Relaxed surfaces of RbGa3Te4 (P2/m)

Miller indices refer to the conventional cell with roughly a = 12.7 Å, b = 4.1 Å, c = 10.3 Å, beta = 95.0°. A slab's termination, or an adsorbate's site, needn't be the most stable one. Unless it was free, the lattice is the bulk crystal's, which may come from another functional.

A (100) slab with H2O added as an adsorbate (Ga12H2ORb4Te16), relaxed in r2SCAN+rVV10 with the first 22 atoms held:
35
Lattice="8.2907 0 0 0 10.3223 0 0 0 26.8463" pbc="T T F"
Te 0 2.517 6.662
Te 4.145 2.517 6.662
Ga 2.073 1.592 7.979
Ga 6.218 1.592 7.979
Rb 2.073 5.356 8.011
Rb 6.218 5.356 8.011
Te 2.073 9.275 8.065
Te 6.218 9.275 8.065
Ga 0 9.132 9.821
Ga 4.145 9.132 9.821
Te 2.073 2.437 10.493
Te 6.218 2.437 10.493
Te 0 6.659 10.577
Te 4.145 6.659 10.577
Ga 0 0.842 11.184
Ga 4.145 0.842 11.184
Ga 0 6.705 13.163
Ga 4.145 6.705 13.163
Te 0 0.888 13.769
Te 4.145 0.888 13.769
Te 2.073 5.11 13.854
Te 6.218 5.11 13.854
Ga 4.146 8.746 14.506
Ga 8.289 8.741 14.514
Te 2.077 8.588 16.268
Te 6.211 8.589 16.273
Rb 2.046 2.2 16.366
Rb 6.244 2.204 16.358
Ga 2.072 5.954 16.366
Ga 6.218 5.955 16.366
Te 4.145 5.041 17.689
Te 0 5.076 17.704
H 8.287 10.247 17.758
O 8.283 0.87 17.972
H 8.268 0.907 18.934

A (100) slab with H2O added as an adsorbate (Ga12H2ORb4Te16), relaxed in r2SCAN+rVV10 with the first 22 atoms held:
35
Lattice="8.2907 0 0 0 10.3223 0 0 0 26.8463" pbc="T T F"
Te 0 2.517 6.662
Te 4.145 2.517 6.662
Ga 2.073 1.592 7.979
Ga 6.218 1.592 7.979
Rb 2.073 5.356 8.011
Rb 6.218 5.356 8.011
Te 2.073 9.275 8.065
Te 6.218 9.275 8.065
Ga 0 9.132 9.821
Ga 4.145 9.132 9.821
Te 2.073 2.437 10.493
Te 6.218 2.437 10.493
Te 0 6.659 10.577
Te 4.145 6.659 10.577
Ga 0 0.842 11.184
Ga 4.145 0.842 11.184
Ga 0 6.705 13.163
Ga 4.145 6.705 13.163
Te 0 0.888 13.769
Te 4.145 0.888 13.769
Te 2.073 5.11 13.854
Te 6.218 5.11 13.854
Ga 0.006 8.74 14.521
Ga 4.145 8.739 14.521
Rb 6.219 2.198 16.325
Te 2.075 8.584 16.28
Te 6.222 8.611 16.275
Rb 2.075 2.109 16.435
Ga 2.075 5.951 16.357
Ga 6.223 5.985 16.353
Te 4.162 5.041 17.663
Te 8.284 5.034 17.666
O 2.127 2.55 19.299
H 2.887 3.126 19.45
H 1.372 3.128 19.466
